Relaxed structures: Pm-3m SrTiO3(100) on Fm-3m CaO(100)

4 cells of SrTiO3(100) on 5 of CaO(100), with [001] along [01-3]; the film is strained by −2.9% and −2.9% in the plane and +2.1% along its normal. The learned potential PET-MAD placed the film on the substrate, for up to three pairs of terminations. DFT then relaxed up to 6 Å on each side of the interface, with the rest of the substrate held and the rest of the film rigid, and the same atoms of each slab alone.

The interface (40 Ca, 100 O, 20 Sr and 20 Ti atoms), relaxed in r2SCAN+rVV10:
180
Lattice="3.3892 6.7783 0 -6.7783 3.3892 0 0 0 50.4" pbc="T T F"
Ca -1.694 1.692 6.665
O -3.39 3.386 6.696
O -0.001 3.386 6.696
Ca -5.083 5.081 6.665
Ca -1.694 5.081 6.665
Ca 1.696 5.081 6.665
O -3.39 6.775 6.696
O -0.001 6.775 6.696
O 3.389 6.775 6.696
Ca -1.694 8.47 6.665
O -1.695 1.694 9.041
Ca -6.778 3.388 9.031
Ca -3.389 3.388 9.031
Ca 0.001 3.388 9.031
O -5.085 5.084 9.041
O -1.695 5.084 9.041
O 1.694 5.084 9.041
Ca -3.389 6.777 9.031
Ca 0.001 6.777 9.031
O -1.695 8.473 9.041
O 0 0 11.423
Ca -1.695 1.695 11.423
O -3.389 3.389 11.423
O 0 3.389 11.423
Ca -5.084 5.084 11.423
Ca -1.695 5.084 11.423
Ca 1.695 5.084 11.423
O -3.389 6.778 11.423
O 0 6.778 11.423
Ca -1.695 8.473 11.423
Ca 0 0 13.82
O -1.695 1.695 13.82
Ca -3.389 3.389 13.82
Ca 0 3.389 13.82
O -5.084 5.084 13.82
O -1.695 5.084 13.82
O 1.695 5.084 13.82
Ca -3.389 6.778 13.82
Ca 0 6.778 13.82
O -1.695 8.473 13.82
O 0 0 16.216
Ca -1.695 1.695 16.216
O -3.389 3.389 16.216
O 0 3.389 16.216
Ca -5.084 5.084 16.216
Ca -1.695 5.084 16.216
Ca 1.695 5.084 16.216
O -3.389 6.778 16.216
O 0 6.778 16.216
Ca -1.695 8.473 16.216
Ca 0 0 18.613
O -1.695 1.695 18.613
Ca -3.389 3.389 18.613
Ca 0 3.389 18.613
O -5.084 5.084 18.613
O -1.695 5.084 18.613
O 1.695 5.084 18.613
Ca -3.389 6.778 18.613
Ca 0 6.778 18.613
O -1.695 8.473 18.613
Ca -5.077 5.095 20.926
O 0.009 6.82 20.944
Ca -1.702 1.638 20.994
O -0.077 3.347 21.012
O -3.34 3.368 21.022
Ca 1.632 5.096 21.035
Ca -1.665 5.161 21.03
O -3.387 6.858 20.999
Ca -1.629 8.452 20.98
O -3.367 10.118 21.013
O -5.093 5.082 23.114
Ca -6.549 3.275 23.341
O 1.477 4.921 23.329
O -1.843 5.37 23.322
Ca -0.013 3.211 23.389
Ca -3.286 3.695 23.373
Ca -3.627 6.808 23.407
O -1.407 1.336 23.779
O -1.299 8.764 23.784
Ca -0.031 6.631 23.976
Ti -1.085 1.085 25.698
Ti -4.559 2.405 25.702
O -6.194 3.281 25.719
O -3.598 4.194 25.669
O -4.18 6.87 25.746
O 0.036 2.578 25.776
O -0.895 4.942 25.876
O 1.442 6.086 25.892
O -2.708 1.815 26.039
Ti 0.935 4.311 26.035
Ti -2.574 5.717 26.032
O -1.68 7.429 26.002
Sr -5.227 5.004 27.721
O -2.702 5.754 27.847
Sr -0.063 6.822 27.843
Sr -3.452 8.52 27.804
O -0.901 0.892 27.872
O -4.44 2.588 27.871
Sr -1.804 3.319 27.858
O 0.869 4.207 27.851
Ti -0.93 0.843 29.81
O -2.763 1.446 29.83
Ti -4.345 2.537 29.806
O -0.808 5.311 29.816
O 1.855 5.79 29.84
O -2.047 7.708 29.807
O -0.336 2.677 29.857
O -5.904 3.638 29.879
O -3.222 4.085 29.886
Ti 0.768 4.22 29.907
Ti -2.647 5.898 29.903
O -4.452 6.495 29.851
O -0.94 0.831 31.843
O -4.329 2.526 31.843
Sr -1.787 3.373 31.843
O 0.755 4.22 31.843
Sr -5.176 5.068 31.843
O -2.634 5.915 31.843
Sr -0.093 6.762 31.843
Sr -3.482 8.457 31.843
Ti -0.94 0.831 33.835
O -2.634 1.679 33.835
Ti -4.329 2.526 33.835
O -0.092 2.526 33.835
O -6.024 3.373 33.835
O -3.482 4.22 33.835
Ti 0.755 4.22 33.835
O -0.94 5.068 33.835
Ti -2.634 5.915 33.835
O 1.602 5.915 33.835
O -4.329 6.762 33.835
O -1.787 7.61 33.835
O -0.94 0.831 35.826
O -4.329 2.526 35.826
Sr -1.787 3.373 35.826
O 0.755 4.22 35.826
Sr -5.176 5.068 35.826
O -2.634 5.915 35.826
Sr -0.093 6.762 35.826
Sr -3.482 8.457 35.826
Ti -0.94 0.831 37.818
O -2.634 1.679 37.818
Ti -4.329 2.526 37.818
O -0.092 2.526 37.818
O -6.024 3.373 37.818
O -3.482 4.22 37.818
Ti 0.755 4.22 37.818
O -0.94 5.068 37.818
Ti -2.634 5.915 37.818
O 1.602 5.915 37.818
O -4.329 6.762 37.818
O -1.787 7.61 37.818
O -0.94 0.83 39.79
O -4.329 2.525 39.79
Sr -1.787 3.376 39.76
O 0.755 4.22 39.79
Sr -5.176 5.07 39.76
O -2.634 5.914 39.79
Sr -0.092 6.765 39.76
Sr -3.481 8.459 39.76
Ti -0.94 0.834 41.828
O -2.635 1.676 41.789
Ti -4.329 2.528 41.828
O -0.091 2.525 41.789
O -6.024 3.371 41.789
O -3.48 4.219 41.789
Ti 0.754 4.223 41.828
O -0.94 5.065 41.789
Ti -2.635 5.918 41.828
O 1.604 5.914 41.789
O -4.33 6.76 41.789
O -1.785 7.609 41.789
Sr -1.787 3.378 43.606
Sr -5.176 5.073 43.606
Sr -0.093 6.767 43.606
Sr -3.482 8.462 43.606
O -0.939 0.829 43.774
O -4.328 2.524 43.774
O 0.755 4.218 43.774
O -2.634 5.913 43.774

The strained slab of Pm-3m SrTiO3(100) alone (60 O, 20 Sr and 20 Ti atoms), relaxed in r2SCAN+rVV10:
100
Lattice="3.3892 6.7783 0 -6.7783 3.3892 0 0 0 32" pbc="T T F"
O -2.602 1.72 7.068
O -0.042 2.512 7.066
O -6.028 3.341 7.068
O -3.506 4.244 7.066
O -0.944 5.035 7.068
O 1.578 5.939 7.066
O -4.297 6.804 7.067
O -1.736 7.596 7.066
Ti -0.923 0.836 7.167
Ti -4.312 2.53 7.167
Ti 0.77 4.226 7.167
Ti -2.619 5.92 7.167
Sr -1.772 3.378 8.929
Sr -5.16 5.072 8.929
Sr -0.076 6.766 8.93
Sr -3.467 8.461 8.928
O -0.926 0.837 9.045
O -4.315 2.531 9.045
O 0.768 4.225 9.045
O -2.621 5.921 9.045
O -2.752 1.425 11.034
O -0.34 2.662 11.034
O -5.882 3.638 11.034
O -3.212 4.097 11.033
O -0.798 5.333 11.033
O 1.872 5.792 11.033
O -4.447 6.509 11.034
O -2.035 7.745 11.034
Ti -0.923 0.835 11.05
Ti -4.313 2.528 11.05
Ti 0.771 4.222 11.05
Ti -2.617 5.919 11.05
O -0.926 0.836 13.022
O -4.316 2.531 13.022
Sr -1.774 3.378 13.022
O 0.768 4.225 13.022
Sr -5.163 5.072 13.022
O -2.621 5.92 13.022
Sr -0.079 6.767 13.022
Sr -3.468 8.462 13.022
Ti -0.926 0.836 15.013
O -2.621 1.683 15.013
Ti -4.316 2.531 15.013
O -0.079 2.531 15.013
O -6.01 3.378 15.013
O -3.468 4.225 15.013
Ti 0.768 4.225 15.013
O -0.926 5.072 15.013
Ti -2.621 5.92 15.013
O 1.616 5.92 15.013
O -4.316 6.767 15.013
O -1.774 7.614 15.013
O -0.926 0.836 17.005
O -4.316 2.531 17.005
Sr -1.774 3.378 17.005
O 0.768 4.225 17.005
Sr -5.163 5.072 17.005
O -2.621 5.92 17.005
Sr -0.079 6.767 17.005
Sr -3.468 8.462 17.005
Ti -0.926 0.836 18.997
O -2.621 1.683 18.997
Ti -4.316 2.531 18.997
O -0.079 2.531 18.997
O -6.01 3.378 18.997
O -3.468 4.225 18.997
Ti 0.768 4.225 18.997
O -0.926 5.072 18.997
Ti -2.621 5.92 18.997
O 1.616 5.92 18.997
O -4.316 6.767 18.997
O -1.774 7.614 18.997
Sr -1.773 3.38 20.939
Sr -5.162 5.075 20.939
Sr -0.079 6.769 20.939
Sr -3.468 8.464 20.939
O -0.926 0.835 20.969
O -4.315 2.53 20.969
O 0.768 4.224 20.969
O -2.621 5.919 20.969
Ti -0.927 0.839 23.007
O -2.622 1.681 22.968
Ti -4.316 2.533 23.007
O -0.077 2.53 22.968
O -6.011 3.375 22.968
O -3.466 4.224 22.968
Ti 0.768 4.228 23.007
O -0.927 5.07 22.968
Ti -2.621 5.922 23.007
O 1.617 5.919 22.968
O -4.316 6.764 22.968
O -1.772 7.613 22.968
Sr -1.774 3.383 24.785
Sr -5.163 5.077 24.785
Sr -0.079 6.772 24.785
Sr -3.468 8.467 24.785
O -0.926 0.834 24.953
O -4.315 2.529 24.953
O 0.769 4.223 24.953
O -2.62 5.918 24.953

The interface (40 Ca, 100 O, 20 Sr and 20 Ti atoms), relaxed in r2SCAN+rVV10:
180
Lattice="3.3892 6.7783 0 -6.7783 3.3892 0 0 0 50.4" pbc="T T F"
Ca -1.694 1.692 6.545
Ca -5.083 5.081 6.545
Ca -1.694 5.081 6.545
Ca 1.696 5.081 6.545
Ca -1.694 8.47 6.545
O -3.39 3.386 6.576
O -0.001 3.386 6.576
O -3.39 6.775 6.576
O -0.001 6.775 6.576
O 3.389 6.775 6.576
O -1.695 1.694 8.921
Ca -6.778 3.388 8.911
Ca -3.389 3.388 8.911
Ca 0.001 3.388 8.911
O -5.085 5.084 8.921
O -1.695 5.084 8.921
O 1.694 5.084 8.921
Ca -3.389 6.777 8.911
Ca 0.001 6.777 8.911
O -1.695 8.473 8.921
O 0 0 11.303
Ca -1.695 1.695 11.303
O -3.389 3.389 11.303
O 0 3.389 11.303
Ca -5.084 5.084 11.303
Ca -1.695 5.084 11.303
Ca 1.695 5.084 11.303
O -3.389 6.778 11.303
O 0 6.778 11.303
Ca -1.695 8.473 11.303
Ca 0 0 13.699
O -1.695 1.695 13.699
Ca -3.389 3.389 13.699
Ca 0 3.389 13.699
O -5.084 5.084 13.699
O -1.695 5.084 13.699
O 1.695 5.084 13.699
Ca -3.389 6.778 13.699
Ca 0 6.778 13.699
O -1.695 8.473 13.699
O 0 0 16.096
Ca -1.695 1.695 16.096
O -3.389 3.389 16.096
O 0 3.389 16.096
Ca -5.084 5.084 16.096
Ca -1.695 5.084 16.096
Ca 1.695 5.084 16.096
O -3.389 6.778 16.096
O 0 6.778 16.096
Ca -1.695 8.473 16.096
Ca 0 0 18.492
O -1.695 1.695 18.492
Ca -3.389 3.389 18.492
Ca 0 3.389 18.492
O -5.084 5.084 18.492
O -1.695 5.084 18.492
O 1.695 5.084 18.492
Ca -3.389 6.778 18.492
Ca 0 6.778 18.492
O -1.695 8.473 18.492
Ca -1.689 1.729 20.846
O -6.764 3.402 20.893
O -3.434 3.391 20.888
O 0.016 3.417 20.899
Ca -5.081 5.114 20.899
Ca -1.722 5.07 20.891
Ca 1.738 5.056 20.885
O 0.012 6.749 20.861
O -3.388 6.755 20.879
Ca -1.719 8.441 20.881
O -1.741 1.737 23.1
Ca 0.078 6.752 23.103
Ca -0.028 0.088 23.201
Ca -3.497 3.303 23.227
O -1.642 8.343 23.219
Ca -0.011 3.482 23.293
O -1.722 5.005 23.262
O -5.157 5.12 23.338
O 1.804 5.143 23.271
Ca -3.322 6.702 23.439
O -3.163 6.409 25.885
O -1.363 1.181 26.009
O -4.699 3.028 25.977
O 0.258 4.538 25.964
Sr -2.187 3.938 26.105
Sr -5.565 5.419 26.064
Sr 2.655 5.417 26.066
Sr -0.707 7.333 26.105
Ti -1.419 1.254 27.884
Ti -4.801 2.985 27.929
Ti 0.259 4.637 27.937
O -1.309 5.752 27.899
O -2.503 8.177 27.904
O -3.234 1.858 27.982
O -0.839 3.077 28.002
O -6.362 4.053 28.004
O -3.698 4.557 27.974
O 1.352 6.205 27.982
Ti -3.126 6.372 27.989
O -4.93 6.951 27.973
O -3.093 6.371 29.936
O -1.415 1.248 29.985
O -4.796 2.953 29.961
Sr -2.266 3.774 30.007
O 0.259 4.651 29.957
Sr -5.682 5.496 30.004
Sr -0.54 7.196 29.995
Sr -3.958 8.919 29.993
Ti -1.416 1.262 31.948
O -3.11 2.11 31.948
Ti -4.805 2.957 31.948
O -0.568 2.957 31.948
O -6.5 3.804 31.948
O -3.958 4.652 31.948
Ti 0.279 4.652 31.948
O -1.416 5.499 31.948
Ti -3.11 6.346 31.948
O 1.126 6.346 31.948
O -4.805 7.193 31.948
O -2.263 8.041 31.948
O -1.416 1.262 33.939
O -4.805 2.957 33.939
Sr -2.263 3.804 33.939
O 0.279 4.652 33.939
Sr -5.652 5.499 33.939
O -3.11 6.346 33.939
Sr -0.568 7.193 33.939
Sr -3.958 8.888 33.939
Ti -1.416 1.262 35.931
O -3.11 2.11 35.931
Ti -4.805 2.957 35.931
O -0.568 2.957 35.931
O -6.5 3.804 35.931
O -3.958 4.652 35.931
Ti 0.279 4.652 35.931
O -1.416 5.499 35.931
Ti -3.11 6.346 35.931
O 1.126 6.346 35.931
O -4.805 7.193 35.931
O -2.263 8.041 35.931
O -1.416 1.262 37.923
O -4.805 2.957 37.923
Sr -2.263 3.804 37.923
O 0.279 4.652 37.923
Sr -5.652 5.499 37.923
O -3.11 6.346 37.923
Sr -0.568 7.193 37.923
Sr -3.958 8.888 37.923
Ti -1.421 1.262 39.882
O -3.106 2.111 39.903
Ti -4.81 2.957 39.882
O -0.561 2.955 39.904
O -6.495 3.806 39.903
O -3.95 4.65 39.904
Ti 0.274 4.651 39.882
O -1.412 5.5 39.903
Ti -3.115 6.346 39.882
O 1.134 6.344 39.904
O -4.801 7.195 39.903
O -2.255 8.039 39.904
O -1.413 1.263 41.884
O -4.802 2.958 41.884
O 0.281 4.652 41.884
O -3.108 6.347 41.884
Sr -2.266 3.805 41.97
Sr -5.655 5.5 41.97
Sr -0.571 7.194 41.97
Sr -3.96 8.889 41.97
Ti -1.421 1.26 43.755
Ti -4.811 2.955 43.755
Ti 0.273 4.649 43.755
Ti -3.116 6.344 43.755
O -3.102 2.115 43.866
O -0.558 2.96 43.875
O -6.491 3.809 43.866
O -3.947 4.654 43.875
O -1.408 5.504 43.866
O 1.137 6.349 43.875
O -4.797 7.199 43.866
O -2.252 8.043 43.875

The strained slab of Pm-3m SrTiO3(100) alone (60 O, 20 Sr and 20 Ti atoms), relaxed in r2SCAN+rVV10:
100
Lattice="3.3892 6.7783 0 -6.7783 3.3892 0 0 0 32" pbc="T T F"
O -1.414 1.251 7.047
O -4.806 2.945 7.047
O 0.278 4.639 7.047
O -3.109 6.335 7.047
Sr -2.265 3.795 7.165
Sr -5.653 5.489 7.165
Sr -0.57 7.184 7.165
Sr -3.96 8.879 7.165
Ti -1.417 1.253 9.001
O -2.976 2.366 9.036
O -0.299 2.811 9.038
Ti -4.807 2.946 9.001
O -6.633 3.525 9.037
Ti 0.277 4.641 9.001
O -4.225 4.774 9.036
O -1.549 5.219 9.037
Ti -3.111 6.336 9.001
O 0.859 6.468 9.036
O -4.671 7.449 9.036
O -1.994 7.895 9.038
O -1.416 1.251 11.03
O -4.804 2.946 11.029
O 0.279 4.64 11.03
O -3.111 6.335 11.03
Sr -2.264 3.793 11.078
Sr -5.652 5.488 11.078
Sr -0.569 7.182 11.078
Sr -3.958 8.877 11.078
Ti -1.416 1.251 13.018
O -3.111 2.098 13.018
Ti -4.805 2.945 13.018
O -0.569 2.945 13.018
O -6.5 3.793 13.018
O -3.958 4.64 13.018
Ti 0.279 4.64 13.018
O -1.416 5.487 13.018
Ti -3.111 6.335 13.018
O 1.126 6.335 13.018
O -4.805 7.182 13.018
O -2.263 8.029 13.018
O -1.416 1.251 15.01
O -4.805 2.945 15.01
Sr -2.263 3.793 15.01
O 0.279 4.64 15.01
Sr -5.652 5.487 15.01
O -3.111 6.335 15.01
Sr -0.569 7.182 15.01
Sr -3.958 8.877 15.01
Ti -1.416 1.251 17.001
O -3.111 2.098 17.001
Ti -4.805 2.945 17.001
O -0.569 2.945 17.001
O -6.5 3.793 17.001
O -3.958 4.64 17.001
Ti 0.279 4.64 17.001
O -1.416 5.487 17.001
Ti -3.111 6.335 17.001
O 1.126 6.335 17.001
O -4.805 7.182 17.001
O -2.263 8.029 17.001
O -1.416 1.251 18.993
O -4.805 2.945 18.993
Sr -2.263 3.793 18.993
O 0.279 4.64 18.993
Sr -5.652 5.487 18.993
O -3.111 6.335 18.993
Sr -0.569 7.182 18.993
Sr -3.958 8.877 18.993
Ti -1.421 1.25 20.953
O -3.107 2.099 20.973
Ti -4.81 2.945 20.953
O -0.561 2.944 20.974
O -6.496 3.794 20.973
O -3.95 4.638 20.974
Ti 0.274 4.64 20.953
O -1.412 5.489 20.973
Ti -3.116 6.334 20.953
O 1.134 6.333 20.974
O -4.801 7.183 20.973
O -2.255 8.027 20.974
O -1.413 1.252 22.954
O -4.803 2.946 22.954
Sr -2.266 3.793 23.041
O 0.281 4.641 22.954
Sr -5.655 5.488 23.041
O -3.108 6.335 22.954
Sr -0.571 7.182 23.041
Sr -3.961 8.877 23.041
Ti -1.422 1.249 24.825
Ti -4.811 2.943 24.825
Ti 0.273 4.638 24.825
Ti -3.116 6.332 24.825
O -3.102 2.103 24.936
O -0.558 2.948 24.945
O -6.492 3.798 24.936
O -3.947 4.643 24.945
O -1.408 5.493 24.936
O 1.137 6.337 24.945
O -4.797 7.187 24.936
O -2.253 8.032 24.945
